Relaxed crystal structures

KMn2O4 (P21/m), relaxed in r2SCAN+U:
{"group": "P2_1/m", "cell": {"a": 5.258, "b": 5.698, "c": 6.474, "beta": 103.39}, "sites": [["Mn", "2a", 0, 0, 0], ["Mn", "2e", 0.4911, 0.25, -0.01], ["K", "2e", 0.7057, 0.25, 0.4984], ["O", "4f", 0.3685, -0.0002, 0.15], ["O", "2e", 0.9181, 0.25, 0.1671], ["O", "2e", 0.0849, 0.25, 0.8326]]}

Sr4MnO5 (R-3m), relaxed in r2SCAN+U:
{"group": "R-3m", "cell": {"a": 3.557, "c": 43.194}, "sites": [["Mn", "3a", 0, 0, 0], ["Sr", "6c", 0, 0, 0.2017], ["Sr", "6c", 0, 0, 0.3948], ["O", "6c", 0, 0, 0.0965], ["O", "6c", 0, 0, 0.3062], ["O", "3b", 0, 0, 0.5]]}

Sr4MnO5 (R-3m), relaxed in r2SCAN+U:
{"group": "R-3m", "cell": {"a": 3.559, "c": 86.218}, "sites": [["Mn", "6c", 0, 0, 0.3463], ["Sr", "6c", 0, 0, 0.0437], ["Sr", "6c", 0, 0, 0.1491], ["Sr", "6c", 0, 0, 0.2545], ["Sr", "6c", 0, 0, 0.4473], ["O", "3a", 0, 0, 0], ["O", "6c", 0, 0, 0.0964], ["O", "6c", 0, 0, 0.2018], ["O", "6c", 0, 0, 0.3067], ["O", "6c", 0, 0, 0.3946], ["O", "3b", 0, 0, 0.5]]}

Sr4MnO5 (R-3m), relaxed in r2SCAN+U:
{"group": "R-3m", "cell": {"a": 3.624, "c": 88.105}, "sites": [["Mn", "6c", 0, 0, 0.3214], ["Sr", "6c", 0, 0, 0.0477], ["Sr", "6c", 0, 0, 0.1497], ["Sr", "6c", 0, 0, 0.2516], ["Sr", "6c", 0, 0, 0.4491], ["O", "3a", 0, 0, 0], ["O", "6c", 0, 0, 0.0987], ["O", "6c", 0, 0, 0.2006], ["O", "6c", 0, 0, 0.3007], ["O", "6c", 0, 0, 0.3981], ["O", "3b", 0, 0, 0.5]]}

Sr4MnO5 (R3m), relaxed in r2SCAN+U:
{"group": "R3m", "cell": {"a": 3.59, "c": 87.165}, "sites": [["Mn", "3a", 0, 0, 0.6779], ["Mn", "3a", 0, 0, 0.3196], ["Sr", "3a", 0, 0, 0.3806], ["Sr", "3a", 0, 0, 0.7485], ["Sr", "3a", 0, 0, 0.1164], ["Sr", "3a", 0, 0, 0.4844], ["Sr", "3a", 0, 0, 0.8523], ["Sr", "3a", 0, 0, 0.2202], ["Sr", "3a", 0, 0, 0.5881], ["Sr", "3a", 0, 0, 0.956], ["O", "3a", 0, 0, -0.0002], ["O", "3a", 0, 0, 0.6992], ["O", "3a", 0, 0, 0.0655], ["O", "3a", 0, 0, 0.4334], ["O", "3a", 0, 0, 0.8013], ["O", "3a", 0, 0, 0.1692], ["O", "3a", 0, 0, 0.5371], ["O", "3a", 0, 0, 0.9051], ["O", "3a", 0, 0, 0.2729], ["O", "3a", 0, 0, 0.6404]]}

Sr4MnO5 (P3m1), relaxed in r2SCAN+U:
{"group": "P3m1", "cell": {"a": 3.615, "c": 29.322}, "sites": [["Mn", "1b", "1/3", "2/3", 0.0333], ["Mn", "1c", "2/3", "1/3", 0.1211], ["Sr", "1a", 0, 0, 0.227], ["Sr", "1c", "2/3", "1/3", 0.3296], ["Sr", "1b", "1/3", "2/3", 0.4321], ["Sr", "1a", 0, 0, 0.5346], ["Sr", "1c", "2/3", "1/3", 0.6371], ["Sr", "1b", "1/3", "2/3", 0.7395], ["Sr", "1a", 0, 0, 0.842], ["Sr", "1c", "2/3", "1/3", 0.9446], ["O", "1a", 0, 0, -0.0004], ["O", "1b", "1/3", "2/3", 0.0979], ["O", "1c", "2/3", "1/3", 0.1851], ["O", "1b", "1/3", "2/3", 0.2832], ["O", "1a", 0, 0, 0.3857], ["O", "1c", "2/3", "1/3", 0.4881], ["O", "1b", "1/3", "2/3", 0.5906], ["O", "1a", 0, 0, 0.6931], ["O", "1c", "2/3", "1/3", 0.7956], ["O", "1b", "1/3", "2/3", 0.8981]]}
